Relaxed structures from a DFT study of P substituting for Al at the coincidence interface of RuAl(110) with Ti-terminated TiN(111)

They can include metastable forms and reference structures, such as a clean host or a free molecule. Learned potentials proposed many of the starting structures, and made any amorphous part.

A periodic cell (Al77N63PRu78Ti84), relaxed in r2SCAN with the first 68 atoms held:
303
Lattice="-2.9827 8.4365 0 -17.8964 -4.2182 0 0.049 0.2962 22.4024" pbc="T T T"
N -12.57 -0.913 18.349
N -15.535 -0.338 18.343
N -14.607 4.693 18.337
N -14.542 -3.151 18.364
N -17.485 -2.55 18.403
N -9.612 -1.518 18.416
N -18.515 0.248 18.357
N -7.617 0.705 18.439
N -10.617 1.309 18.4
N -13.598 1.882 18.378
N -16.556 2.457 18.387
N -19.497 3.048 18.406
N -8.658 3.514 18.415
N -11.647 4.104 18.364
N -3.623 5.074 18.389
N -6.622 5.694 18.447
N -4.571 7.875 18.431
N -4.587 0.071 18.464
N -2.596 2.283 18.455
N -5.631 2.909 18.454
N -9.627 6.313 18.472
Ti -12.896 -2.577 19.523
Ti -15.791 -1.997 19.533
Ti -11.995 2.434 19.497
Ti -0.883 2.808 19.515
Ti -14.958 3.036 19.514
Ti -12.997 5.222 19.54
Ti -4.922 6.165 19.546
Ti -7.98 -0.923 19.558
Ti -10.929 -0.317 19.562
Ti -13.887 0.222 19.587
Ti -2.849 0.608 19.623
Ti -16.855 0.752 19.596
Ti -5.904 1.201 19.615
Ti -8.972 1.828 19.593
Ti -3.946 3.429 19.582
Ti -17.883 3.623 19.553
Ti -7.011 4.033 19.61
Ti -10.038 4.619 19.611
Ti -1.94 5.539 19.564
Ti -7.95 6.827 19.589
Ti -2.895 8.449 19.572
Ru -15.34 4.634 21.64
Ru -18.453 4.808 21.649
Ru -12.335 0.42 21.672
Ru -9.36 0.365 21.673
Ru -15.378 0.53 21.69
Ru -18.414 0.641 21.697
Ru -0.652 0.641 21.748
Ru -12.19 4.625 21.726
Ru -3.452 4.836 21.716
Ru -6.486 0.363 21.788
Ru -9.165 4.659 21.817
Ru -6.302 4.822 21.774
Al -10.859 -1.746 21.929
Al -13.932 -1.593 21.899
Al -17.003 -1.483 21.92
Ru -3.638 0.549 21.852
Al -13.752 2.548 21.922
Al -10.732 2.527 21.921
Al -16.845 2.63 21.941
Al -7.798 2.546 21.99
Al -4.996 2.647 22.024
Al -2.088 2.718 21.974
Al -19.919 2.755 21.967
Al -10.791 6.669 22.092
Al -4.99 6.977 22.1
Al -7.888 6.814 22.215
Al -16.959 -3.96 1.535
Ru -15.452 -1.888 1.534
Ru -12.429 -1.944 1.525
Al -10.911 0.149 1.511
Al -16.942 0.238 1.508
Al -13.915 0.18 1.492
Ru -15.404 2.299 1.542
Al -16.923 4.427 1.488
Al -13.894 4.373 1.505
Al -2.037 4.475 1.546
Ru -9.433 -1.971 1.601
Ru -18.448 -1.85 1.589
Al -7.961 0.165 1.602
Al -2.05 0.259 1.626
Ru -12.39 2.264 1.554
Ru -9.418 2.27 1.598
Ru -6.466 2.301 1.644
Ru -3.514 2.345 1.634
Ru -18.431 2.353 1.562
Al -10.889 4.357 1.599
Al -4.972 4.443 1.627
Ru -3.513 6.589 1.64
Al -5.022 0.208 1.681
Al -7.905 4.396 1.666
Ru -9.444 6.483 1.733
Ru -6.463 6.555 1.74
Al -13.935 -1.92 3.646
Ru -15.435 0.192 3.607
Ru -12.431 0.18 3.614
Ru -18.414 4.421 3.635
Ru -15.425 4.402 3.619
Al -16.93 -1.909 3.682
Al -10.949 -1.929 3.678
Ru -18.431 0.206 3.651
Ru -9.449 0.177 3.678
Ru -0.519 0.212 3.697
Al -19.903 2.317 3.727
Al -16.928 2.305 3.661
Al -13.928 2.292 3.657
Al -10.937 2.289 3.699
Al -2.02 2.312 3.747
Ru -12.44 4.391 3.664
Ru -9.449 4.396 3.733
Ru -3.494 4.427 3.716
Ru -6.488 0.185 3.752
Ru -3.502 0.203 3.757
Al -7.961 2.295 3.761
Al -4.985 2.306 3.777
Ru -6.462 4.411 3.757
Al -10.962 6.506 3.778
Al -7.961 6.517 3.835
Al -4.974 6.529 3.813
Al -16.935 0.171 5.709
Al -13.946 0.188 5.675
Al -10.944 0.202 5.733
Al -16.919 4.398 5.736
Al -13.946 4.414 5.748
Ru -18.406 -1.948 5.826
Ru -15.425 -1.938 5.763
Ru -12.441 -1.914 5.764
Ru -9.479 -1.898 5.829
Al -1.996 0.172 5.838
Ru -18.412 2.274 5.809
Ru -15.447 2.292 5.759
Ru -12.459 2.314 5.774
Ru -9.48 2.307 5.836
Al -19.889 4.389 5.776
Al -10.97 4.422 5.806
Al -2.009 4.381 5.807
Al -7.981 0.2 5.854
Al -4.994 0.182 5.875
Ru -6.476 2.289 5.888
Ru -3.498 2.277 5.889
Al -7.983 4.409 5.857
Al -4.984 4.393 5.865
Ru -9.47 6.532 5.893
Ru -6.475 6.505 5.913
Ru -3.479 6.492 5.874
Al -13.9 -1.94 7.834
Ru -15.444 0.147 7.779
Ru -12.46 0.226 7.771
Al -14.003 2.309 7.842
Al -16.875 -1.995 7.899
Al -10.954 -1.881 7.9
Ru -18.39 0.114 7.885
Ru -0.479 0.111 7.931
Al -16.929 2.263 7.896
Al -11.021 2.35 7.902
Al -8.025 2.36 7.931
Ru -18.39 4.357 7.883
Ru -15.433 4.409 7.868
Ru -12.487 4.44 7.912
Al -10.991 6.512 7.936
Ru -9.456 0.247 8
Ru -3.479 0.152 7.981
Al -19.873 2.22 7.976
Al -1.968 2.227 7.986
Al -5.005 2.261 8.036
Ru -3.492 4.338 7.976
Ru -9.516 4.435 7.97
Ru -6.512 4.389 7.99
Al -7.991 6.52 8.02
Al -4.971 6.456 8.013
Ru -6.536 0.201 8.074
Al -13.966 0.191 9.698
Al -16.863 0.02 9.834
Al -11.152 0.36 9.837
P -8.023 0.253 9.883
Al -19.767 4.278 9.941
Al -16.845 4.359 9.891
Al -14.038 4.488 9.921
Al -1.87 0.042 10
Al -4.864 0.157 10.045
Al -5.064 4.322 10
Al -1.928 4.257 9.956
Al -8.107 4.426 10.02
Al -11.12 4.501 10.001
Ru -15.222 -1.984 10.065
Ru -12.363 -1.802 10.116
Ru -12.701 2.376 10.09
Ru -18.231 -2.083 10.178
Ru -9.463 -1.669 10.206
Ru -18.395 2.172 10.199
Ru -15.546 2.184 10.151
Ru -6.675 2.191 10.245
Ru -9.669 2.333 10.165
Ru -3.448 6.342 10.222
Ru -6.481 6.453 10.227
Ru -9.522 6.623 10.22
Ru -3.417 2.224 10.272
Ti -12.957 -2.582 12.3
Ti -16.001 -1.986 12.295
Ti -7.909 -1.039 12.303
Ti -13.883 0.237 12.323
Ti -8.819 1.849 12.34
Ti -11.795 2.444 12.29
Ti -1.03 2.833 12.35
Ti -14.826 3.026 12.301
Ti -17.897 3.632 12.338
Ti -12.866 5.236 12.32
Ti -1.998 5.74 12.345
Ti -4.978 6.297 12.319
Ti -7.943 6.836 12.331
Ti -10.877 -0.448 12.362
Ti -3.048 0.619 12.389
Ti -16.908 0.902 12.371
Ti -5.915 1.233 12.402
Ti -3.933 3.45 12.376
Ti -6.871 4.042 12.435
Ti -9.843 4.631 12.412
Ti -3.061 8.468 12.401
N -12.206 0.752 13.44
N -16.259 -3.659 13.462
N -11.234 -2.081 13.47
N -14.266 -1.445 13.451
N -17.26 -0.812 13.486
N -6.277 -0.448 13.543
N -9.231 0.151 13.466
N -1.362 1.174 13.519
N -15.208 1.368 13.471
N -18.212 1.986 13.529
N -10.181 2.956 13.533
N -13.174 3.549 13.488
N -2.325 4.014 13.517
N -16.206 4.151 13.459
N -5.271 4.605 13.541
N -8.235 5.181 13.536
N -11.214 5.766 13.488
N -4.29 1.782 13.563
N -7.22 2.373 13.577
N -3.32 6.812 13.56
N -6.298 7.399 13.573
Ti -14.584 -3.13 14.645
Ti -17.558 -2.517 14.689
Ti -9.562 -1.538 14.687
Ti -12.567 -0.927 14.672
Ti -15.567 -0.316 14.669
Ti -18.56 0.31 14.706
Ti -7.605 0.689 14.725
Ti -10.561 1.284 14.681
Ti -13.533 1.871 14.653
Ti -2.636 2.3 14.73
Ti -16.528 2.498 14.679
Ti -19.521 3.119 14.71
Ti -11.56 4.106 14.713
Ti -14.563 4.707 14.669
Ti -3.638 5.136 14.717
Ti -6.611 5.718 14.731
Ti -9.579 6.308 14.718
Ti -4.638 0.09 14.773
Ti -5.598 2.903 14.77
Ti -8.568 3.506 14.76
Ti -4.629 7.934 14.752
N -12.903 -2.602 15.907
N -15.88 -2.001 15.924
N -10.916 -0.386 15.927
N -13.897 0.211 15.908
N -16.876 0.811 15.929
N -11.906 2.421 15.927
N -14.89 3.017 15.914
N -17.871 3.628 15.933
N -12.904 5.242 15.929
N -7.931 -0.984 15.97
N -2.968 0.626 15.996
N -5.947 1.227 16.006
N -8.925 1.824 15.972
N -0.972 2.826 15.958
N -3.959 3.435 15.988
N -6.942 4.046 16.001
N -9.923 4.649 15.974
N -1.966 5.641 15.96
N -4.954 6.253 15.992
N -7.935 6.853 16.003
N -2.962 8.454 15.961
Ti -14.21 -1.463 17.144
Ti -13.263 3.56 17.146
Ti -11.237 -2.054 17.167
Ti -17.204 -0.874 17.169
Ti -6.283 -0.449 17.238
Ti -9.279 0.165 17.208
Ti -12.258 0.761 17.18
Ti -1.288 1.141 17.231
Ti -15.22 1.347 17.189
Ti -18.194 1.924 17.2
Ti -7.271 2.356 17.24
Ti -10.272 2.964 17.184
Ti -2.311 3.943 17.21
Ti -16.229 4.164 17.154
Ti -5.303 4.567 17.24
Ti -19.192 4.76 17.194
Ti -11.267 5.782 17.22
Ti -3.268 6.756 17.215
Ti -6.265 7.38 17.249
Ti -4.266 1.755 17.273
Ti -8.297 5.196 17.256

A periodic cell (Al77N63PRu78Ti84), relaxed in r2SCAN with the first 68 atoms held:
303
Lattice="-2.9827 8.4365 0 -17.8964 -4.2182 0 0.049 0.2962 22.4024" pbc="T T T"
N -12.57 -0.913 18.349
N -15.535 -0.338 18.343
N -14.607 4.693 18.337
N -14.542 -3.151 18.364
N -17.485 -2.55 18.403
N -9.612 -1.518 18.416
N -18.515 0.248 18.357
N -7.617 0.705 18.439
N -10.617 1.309 18.4
N -13.598 1.882 18.378
N -16.556 2.457 18.387
N -19.497 3.048 18.406
N -8.658 3.514 18.415
N -11.647 4.104 18.364
N -3.623 5.074 18.389
N -6.622 5.694 18.447
N -4.571 7.875 18.431
N -4.587 0.071 18.464
N -2.596 2.283 18.455
N -5.631 2.909 18.454
N -9.627 6.313 18.472
Ti -12.896 -2.577 19.523
Ti -15.791 -1.997 19.533
Ti -11.995 2.434 19.497
Ti -0.883 2.808 19.515
Ti -14.958 3.036 19.514
Ti -12.997 5.222 19.54
Ti -4.922 6.165 19.546
Ti -7.98 -0.923 19.558
Ti -10.929 -0.317 19.562
Ti -13.887 0.222 19.587
Ti -2.849 0.608 19.623
Ti -16.855 0.752 19.596
Ti -5.904 1.201 19.615
Ti -8.972 1.828 19.593
Ti -3.946 3.429 19.582
Ti -17.883 3.623 19.553
Ti -7.011 4.033 19.61
Ti -10.038 4.619 19.611
Ti -1.94 5.539 19.564
Ti -7.95 6.827 19.589
Ti -2.895 8.449 19.572
Ru -15.34 4.634 21.64
Ru -18.453 4.808 21.649
Ru -12.335 0.42 21.672
Ru -9.36 0.365 21.673
Ru -15.378 0.53 21.69
Ru -18.414 0.641 21.697
Ru -0.652 0.641 21.748
Ru -12.19 4.625 21.726
Ru -3.452 4.836 21.716
Ru -6.486 0.363 21.788
Ru -9.165 4.659 21.817
Ru -6.302 4.822 21.774
Al -10.859 -1.746 21.929
Al -13.932 -1.593 21.899
Al -17.003 -1.483 21.92
Ru -3.638 0.549 21.852
Al -13.752 2.548 21.922
Al -10.732 2.527 21.921
Al -16.845 2.63 21.941
Al -7.798 2.546 21.99
Al -4.996 2.647 22.024
Al -2.088 2.718 21.974
Al -19.919 2.755 21.967
Al -10.791 6.669 22.092
Al -4.99 6.977 22.1
Al -7.888 6.814 22.215
Al -16.957 -3.953 1.529
Ru -15.446 -1.881 1.533
Ru -12.424 -1.937 1.527
Al -16.936 0.246 1.508
Al -13.91 0.186 1.495
Al -10.906 0.154 1.508
Ru -15.398 2.306 1.542
Al -16.915 4.433 1.491
Al -13.886 4.377 1.505
Al -2.028 4.483 1.548
Ru -9.429 -1.965 1.604
Ru -18.444 -1.841 1.585
Al -7.959 0.173 1.604
Al -2.044 0.267 1.625
Ru -12.384 2.268 1.556
Ru -9.415 2.277 1.601
Ru -6.462 2.31 1.646
Ru -18.425 2.362 1.56
Ru -3.51 2.354 1.633
Al -10.888 4.363 1.603
Al -4.966 4.451 1.623
Ru -3.508 6.597 1.639
Al -5.016 0.217 1.677
Al -7.902 4.403 1.664
Ru -9.441 6.491 1.736
Ru -6.46 6.565 1.74
Al -13.921 -1.909 3.647
Ru -15.428 0.202 3.611
Ru -12.413 0.185 3.615
Ru -18.411 4.439 3.627
Ru -15.405 4.418 3.621
Al -16.92 -1.892 3.673
Al -10.939 -1.919 3.687
Ru -18.414 0.224 3.653
Ru -9.446 0.191 3.678
Ru -6.475 0.2 3.747
Ru -0.507 0.227 3.695
Al -19.891 2.332 3.724
Al -16.914 2.32 3.662
Al -13.916 2.304 3.66
Al -10.927 2.302 3.71
Al -2.008 2.33 3.738
Ru -12.432 4.4 3.673
Ru -9.44 4.41 3.734
Ru -3.486 4.443 3.711
Ru -3.492 0.221 3.755
Al -7.953 2.309 3.763
Al -4.978 2.323 3.78
Ru -6.454 4.429 3.753
Al -10.956 6.52 3.78
Al -7.955 6.535 3.837
Al -4.963 6.548 3.81
Al -13.928 0.251 5.634
Al -16.904 0.188 5.722
Al -10.942 0.215 5.744
Al -16.909 4.367 5.679
Ru -18.384 -1.924 5.808
Ru -15.373 -1.929 5.792
Ru -12.47 -1.9 5.82
Ru -9.468 -1.889 5.831
Al -7.965 0.219 5.826
Al -1.977 0.198 5.836
Ru -18.399 2.297 5.815
Ru -15.428 2.311 5.785
Ru -12.443 2.325 5.793
Ru -9.456 2.336 5.847
Al -19.868 4.411 5.778
Al -13.942 4.432 5.764
Al -10.962 4.438 5.807
Al -1.986 4.404 5.796
Al -4.977 0.211 5.87
Ru -6.47 2.325 5.893
Ru -3.478 2.305 5.88
Al -7.968 4.436 5.856
Al -4.965 4.421 5.855
Ru -9.465 6.548 5.897
Ru -6.461 6.536 5.906
Ru -3.462 6.518 5.868
P -13.92 -1.91 7.697
Ru -15.362 0.073 7.79
Ru -12.492 0.152 7.785
Al -16.925 -1.965 7.888
Al -10.871 -1.862 7.932
Ru -0.449 0.141 7.929
Ru -18.359 0.157 7.882
Ru -9.471 0.275 7.905
Al -16.904 2.3 7.889
Al -13.994 2.335 7.856
Al -11.012 2.356 7.909
Ru -18.323 4.476 7.879
Ru -15.478 4.549 7.883
Ru -12.478 4.452 7.913
Ru -6.477 0.243 7.986
Ru -3.449 0.188 7.981
Al -19.839 2.274 7.968
Al -4.962 2.311 8.024
Al -1.941 2.263 7.975
Al -7.992 2.367 8.007
Ru -6.484 4.437 7.971
Ru -3.451 4.385 7.953
Ru -9.504 4.466 7.956
Al -4.948 6.496 8.005
Al -10.972 6.583 7.997
Al -7.976 6.556 8.02
Al -13.934 0.25 9.748
Al -16.82 0.047 9.821
Al -11.043 0.357 9.806
Al -19.729 4.323 9.935
Al -16.831 4.34 9.948
Al -1.909 4.287 9.948
Al -14.033 4.486 9.916
Ru -15.158 -1.962 9.992
Al -1.845 0.087 9.997
Al -4.918 0.2 10.017
Al -7.99 0.353 9.984
Al -4.987 4.414 9.971
Al -11.099 4.509 9.99
Al -8.086 4.49 9.99
Ru -12.372 -1.771 10.109
Ru -15.518 2.209 10.117
Ru -12.655 2.376 10.089
Ru -18.19 -2.039 10.17
Ru -9.479 -1.763 10.243
Ru -18.372 2.2 10.184
Ru -9.65 2.406 10.181
Ru -3.414 6.401 10.214
Ru -6.456 6.511 10.224
Ru -9.498 6.62 10.242
Ru -3.375 2.238 10.265
Ru -6.493 2.411 10.274
Ti -12.946 -2.578 12.292
Ti -16.005 -1.983 12.258
Ti -10.876 -0.457 12.348
Ti -13.89 0.235 12.339
Ti -11.796 2.438 12.304
Ti -1.042 2.828 12.347
Ti -14.827 3.025 12.303
Ti -17.899 3.632 12.348
Ti -12.865 5.227 12.319
Ti -2.002 5.738 12.348
Ti -4.982 6.304 12.318
Ti -7.949 6.833 12.327
Ti -7.923 -1.064 12.353
Ti -3.061 0.616 12.381
Ti -16.923 0.897 12.365
Ti -5.955 1.196 12.392
Ti -8.838 1.833 12.372
Ti -3.952 3.431 12.361
Ti -6.877 4.019 12.4
Ti -9.842 4.623 12.415
Ti -3.059 8.468 12.396
N -14.27 -1.45 13.442
N -12.209 0.744 13.441
N -16.26 -3.655 13.453
N -11.236 -2.084 13.473
N -17.265 -0.816 13.478
N -9.242 0.137 13.495
N -1.368 1.171 13.511
N -15.219 1.366 13.467
N -4.31 1.77 13.55
N -18.217 1.983 13.526
N -10.189 2.952 13.548
N -13.18 3.541 13.495
N -2.34 4.01 13.507
N -16.208 4.15 13.457
N -5.28 4.598 13.526
N -8.238 5.173 13.536
N -11.219 5.747 13.514
N -6.283 -0.469 13.565
N -7.229 2.363 13.576
N -3.322 6.809 13.557
N -6.301 7.393 13.571
Ti -14.588 -3.129 14.639
Ti -17.558 -2.518 14.679
Ti -9.573 -1.543 14.699
Ti -12.572 -0.93 14.672
Ti -15.575 -0.321 14.662
Ti -18.568 0.304 14.701
Ti -7.612 0.677 14.743
Ti -10.569 1.275 14.688
Ti -13.542 1.865 14.658
Ti -2.643 2.298 14.722
Ti -16.533 2.493 14.677
Ti -19.526 3.118 14.707
Ti -11.566 4.094 14.723
Ti -14.569 4.701 14.671
Ti -3.639 5.134 14.715
Ti -6.615 5.71 14.725
Ti -9.576 6.296 14.732
Ti -4.631 7.933 14.747
Ti -4.64 0.085 14.77
Ti -5.605 2.894 14.759
Ti -8.571 3.498 14.764
N -12.906 -2.604 15.906
N -15.883 -2.002 15.919
N -10.921 -0.391 15.933
N -13.903 0.207 15.908
N -16.88 0.808 15.926
N -11.912 2.414 15.933
N -14.895 3.015 15.914
N -17.874 3.628 15.931
N -12.909 5.236 15.934
N -7.933 -0.99 15.979
N -2.97 0.624 15.992
N -5.948 1.225 16.007
N -8.928 1.82 15.977
N -0.975 2.823 15.953
N -3.963 3.431 15.983
N -6.943 4.042 15.999
N -9.925 4.641 15.98
N -1.97 5.639 15.956
N -4.957 6.25 15.987
N -7.935 6.849 16.005
N -2.964 8.454 15.958
Ti -14.213 -1.465 17.143
Ti -13.266 3.558 17.148
Ti -11.241 -2.057 17.17
Ti -17.206 -0.875 17.166
Ti -6.282 -0.45 17.24
Ti -9.281 0.164 17.213
Ti -12.26 0.759 17.182
Ti -1.29 1.14 17.227
Ti -15.222 1.345 17.189
Ti -18.197 1.922 17.198
Ti -7.27 2.356 17.241
Ti -10.272 2.963 17.19
Ti -2.313 3.941 17.208
Ti -16.232 4.163 17.154
Ti -5.304 4.565 17.237
Ti -19.194 4.76 17.192
Ti -11.268 5.781 17.223
Ti -3.269 6.755 17.213
Ti -6.265 7.378 17.246
Ti -4.267 1.754 17.271
Ti -8.296 5.193 17.258

A slab (Al77N63PRu78Ti84, net moment 14.9 μB), relaxed in r2SCAN with the first 68 atoms held:
303
Lattice="-2.9827 8.4365 0 -17.8964 -4.2182 0 0 0 33.09" pbc="T T F"
N -14.542 -3.151 12.512
N -12.57 -0.913 12.497
N -15.535 -0.338 12.491
N -18.515 0.248 12.505
N -10.617 1.309 12.548
N -13.598 1.882 12.526
N -16.556 2.457 12.535
N -11.647 4.104 12.512
N -14.607 4.693 12.485
N -3.623 5.074 12.537
N -17.485 -2.55 12.551
N -9.612 -1.518 12.564
N -4.587 0.071 12.612
N -7.617 0.705 12.587
N -2.596 2.283 12.603
N -5.631 2.909 12.602
N -19.497 3.048 12.554
N -8.658 3.514 12.564
N -6.622 5.694 12.595
N -9.627 6.313 12.62
N -4.571 7.875 12.579
Ti -11.995 2.434 13.645
Ti -12.896 -2.577 13.671
Ti -15.791 -1.997 13.681
Ti -18.78 -1.41 13.663
Ti -7.98 -0.923 13.706
Ti -10.929 -0.317 13.71
Ti -13.887 0.222 13.735
Ti -16.855 0.752 13.744
Ti -19.837 1.321 13.712
Ti -8.972 1.828 13.741
Ti -14.958 3.036 13.662
Ti -3.946 3.429 13.73
Ti -17.883 3.623 13.701
Ti -20.792 4.231 13.72
Ti -12.997 5.222 13.688
Ti -4.922 6.165 13.694
Ti -7.95 6.827 13.738
Ti -2.849 0.608 13.771
Ti -5.904 1.201 13.764
Ti -7.011 4.033 13.758
Ti -10.038 4.619 13.76
Ru -15.47 -3.628 15.797
Ru -12.335 0.42 15.821
Ru -9.36 0.365 15.821
Ru -15.378 0.53 15.838
Ru -18.414 0.641 15.845
Ru -15.34 4.634 15.788
Ru -6.486 0.363 15.936
Ru -0.652 0.641 15.897
Ru -12.19 4.625 15.875
Ru -6.302 4.822 15.922
Ru -3.452 4.836 15.864
Al -13.932 -1.593 16.047
Ru -3.638 0.549 16
Ru -9.165 4.659 15.965
Al -10.859 -1.746 16.077
Al -17.003 -1.483 16.068
Al -13.752 2.548 16.07
Al -10.732 2.527 16.069
Al -7.798 2.546 16.138
Al -16.845 2.63 16.089
Al -2.088 2.718 16.123
Al -19.919 2.755 16.115
Al -7.808 -1.767 16.24
Al -4.996 2.647 16.172
Al -4.99 6.977 16.248
Al -7.888 6.814 16.363
Ti -17.89 -4.203 6.531
Ti -12.9 -2.586 6.501
Ti -15.892 -1.993 6.508
Ti -18.882 -1.392 6.531
Ti -7.923 -0.965 6.541
Ti -10.908 -0.364 6.515
Ti -13.898 0.226 6.502
Ti -16.889 0.819 6.509
Ti -19.877 1.419 6.529
Ti -8.919 1.845 6.539
Ti -11.901 2.445 6.516
Ti -14.89 3.04 6.505
Ti -17.882 3.633 6.511
Ti -9.914 4.658 6.541
Ti -12.895 5.257 6.517
Ti -2.974 0.623 6.551
Ti -5.944 1.236 6.555
Ti -3.969 3.436 6.552
Ti -6.941 4.049 6.556
Ti -4.961 6.247 6.55
Ti -7.932 6.863 6.556
N -16.224 -3.674 7.629
N -11.242 -2.048 7.624
N -14.23 -1.455 7.617
N -17.218 -0.861 7.63
N -9.254 0.165 7.649
N -12.239 0.762 7.623
N -15.228 1.354 7.616
N -18.214 1.952 7.63
N -10.25 2.979 7.648
N -13.235 3.575 7.622
N -16.222 4.166 7.616
N -11.243 5.792 7.648
N -6.275 -0.438 7.675
N -1.311 1.149 7.657
N -4.291 1.76 7.677
N -7.271 2.373 7.673
N -2.307 3.96 7.654
N -5.289 4.572 7.675
N -8.266 5.185 7.673
N -3.3 6.775 7.656
N -6.281 7.387 7.677
Ti -14.565 -3.139 8.823
Ti -17.542 -2.546 8.846
Ti -9.59 -1.515 8.846
Ti -12.573 -0.921 8.824
Ti -15.559 -0.326 8.828
Ti -18.543 0.272 8.846
Ti -10.586 1.294 8.848
Ti -13.571 1.888 8.825
Ti -16.552 2.481 8.828
Ti -19.532 3.083 8.848
Ti -14.569 4.705 8.827
Ti -4.623 0.086 8.899
Ti -7.605 0.695 8.878
Ti -2.628 2.278 8.875
Ti -5.613 2.891 8.89
Ti -8.599 3.507 8.881
Ti -11.586 4.111 8.851
Ti -3.628 5.094 8.871
Ti -6.613 5.707 8.886
Ti -9.594 6.317 8.874
Ti -4.621 7.908 8.875
N -12.906 -2.599 10.072
N -15.878 -2.01 10.081
N -18.864 -1.41 10.103
N -7.937 -0.978 10.125
N -10.921 -0.377 10.089
N -13.901 0.212 10.072
N -2.961 0.61 10.137
N -16.877 0.803 10.078
N -5.95 1.226 10.148
N -19.859 1.403 10.101
N -8.936 1.835 10.119
N -11.922 2.431 10.083
N -14.906 3.019 10.069
N -3.962 3.416 10.127
N -17.876 3.614 10.081
N -6.954 4.036 10.138
N -20.851 4.217 10.106
N -9.935 4.65 10.119
N -12.913 5.249 10.086
N -4.95 6.236 10.129
N -7.938 6.85 10.146
Ti -16.206 -3.686 11.349
Ti -11.242 -2.051 11.326
Ti -14.215 -1.462 11.312
Ti -17.205 -0.879 11.325
Ti -12.261 0.762 11.334
Ti -15.223 1.345 11.343
Ti -10.279 2.971 11.347
Ti -13.266 3.564 11.31
Ti -16.227 4.158 11.315
Ti -6.28 -0.448 11.389
Ti -9.279 0.17 11.362
Ti -1.287 1.131 11.378
Ti -4.27 1.754 11.418
Ti -18.197 1.917 11.35
Ti -7.277 2.36 11.392
Ti -2.309 3.938 11.36
Ti -5.303 4.562 11.386
Ti -8.296 5.195 11.407
Ti -11.267 5.785 11.373
Ti -3.272 6.752 11.365
Ti -6.266 7.378 11.399
Al -16.867 4.733 18.047
Al -16.899 -3.65 18.087
Ru -15.394 -1.578 18.089
Ru -12.378 -1.641 18.081
Ru -18.389 -1.536 18.135
Al -10.866 0.448 18.069
Al -16.878 0.546 18.071
Al -13.86 0.483 18.057
Ru -15.347 2.604 18.097
Ru -12.339 2.561 18.107
Ru -9.368 2.567 18.145
Ru -18.372 2.664 18.113
Al -13.844 4.673 18.062
Al -1.975 4.785 18.097
Ru -9.386 -1.674 18.152
Al -7.916 0.464 18.151
Al -4.969 0.513 18.221
Al -1.992 0.569 18.171
Ru -6.415 2.605 18.187
Ru -3.46 2.655 18.175
Al -10.842 4.656 18.151
Al -7.855 4.698 18.209
Al -4.913 4.752 18.167
Ru -3.454 6.902 18.184
Ru -9.395 6.783 18.279
Ru -6.41 6.863 18.28
Al -16.867 -1.578 20.229
Al -13.877 -1.605 20.21
Al -10.896 -1.629 20.237
Ru -18.36 0.535 20.213
Ru -15.365 0.511 20.195
Ru -12.378 0.484 20.198
Ru -9.406 0.476 20.235
Ru -0.455 0.543 20.245
Al -16.859 2.626 20.218
Al -13.865 2.598 20.222
Al -10.88 2.588 20.25
Ru -18.351 4.746 20.2
Ru -15.366 4.714 20.191
Ru -12.384 4.689 20.228
Al -7.932 -1.631 20.319
Ru -6.432 0.492 20.287
Ru -3.441 0.527 20.293
Al -19.837 2.646 20.267
Al -7.912 2.597 20.292
Al -4.928 2.623 20.3
Al -1.952 2.642 20.275
Ru -9.393 4.697 20.281
Ru -6.404 4.725 20.292
Ru -3.431 4.751 20.257
Al -4.911 6.856 20.335
Al -7.906 6.83 20.361
Al -16.849 -3.696 22.339
Ru -15.373 -1.59 22.338
Ru -12.381 -1.607 22.343
Al -16.86 0.516 22.307
Al -13.874 0.502 22.308
Al -10.896 0.492 22.327
Ru -15.374 2.61 22.337
Al -16.856 4.731 22.317
Al -13.882 4.708 22.329
Al -1.941 4.738 22.346
Ru -18.343 -1.589 22.369
Ru -9.419 -1.621 22.387
Al -7.921 0.493 22.366
Al -4.933 0.505 22.388
Al -1.936 0.52 22.374
Ru -18.341 2.629 22.361
Ru -12.377 2.596 22.35
Ru -9.407 2.606 22.389
Ru -6.419 2.614 22.405
Ru -3.435 2.623 22.397
Al -10.904 4.71 22.361
Al -7.908 4.72 22.389
Al -4.915 4.733 22.382
Ru -9.41 6.822 22.419
Ru -6.411 6.839 22.428
Ru -3.423 6.851 22.399
Al -13.877 -1.641 24.401
Ru -18.342 0.515 24.422
Ru -9.411 0.497 24.439
Al -13.878 2.65 24.402
Ru -18.343 4.733 24.444
Ru -15.37 4.721 24.449
Al -16.843 -1.591 24.473
Al -10.911 -1.607 24.483
Al -7.926 -1.613 24.5
Ru -15.333 0.51 24.452
Ru -12.423 0.5 24.461
Ru -6.425 0.501 24.476
Ru -3.434 0.512 24.478
Ru -0.44 0.519 24.459
Al -19.826 2.626 24.484
Al -16.847 2.616 24.467
Al -10.91 2.602 24.489
Al -7.916 2.611 24.498
Al -4.925 2.616 24.502
Al -1.936 2.622 24.483
Ru -12.395 4.712 24.458
Ru -9.412 4.713 24.472
Ru -6.414 4.723 24.482
Ru -3.427 4.731 24.468
Al -7.915 6.83 24.517
Al -4.914 6.84 24.512
P -13.882 0.505 26.344
Al -16.817 -3.656 26.541
Ru -15.298 -1.459 26.541
Ru -12.445 -1.474 26.546
Al -16.955 0.509 26.526
Al -10.8 0.503 26.54
Al -7.921 0.494 26.546
Ru -15.316 2.485 26.538
Ru -12.462 2.468 26.549
Al -16.834 4.744 26.526
Al -13.909 4.706 26.531
Al -1.93 4.737 26.536
Ru -18.349 -1.606 26.567
Ru -9.42 -1.638 26.578
Al -4.939 0.493 26.562
Al -1.938 0.501 26.554
Ru -18.333 2.65 26.564
Ru -9.401 2.62 26.581
Ru -6.419 2.616 26.587
Ru -3.427 2.615 26.581
Al -10.935 4.668 26.552
Al -7.909 4.729 26.56
Al -4.906 4.738 26.562
Ru -9.429 6.809 26.589
Ru -6.414 6.834 26.596
Ru -3.403 6.86 26.582
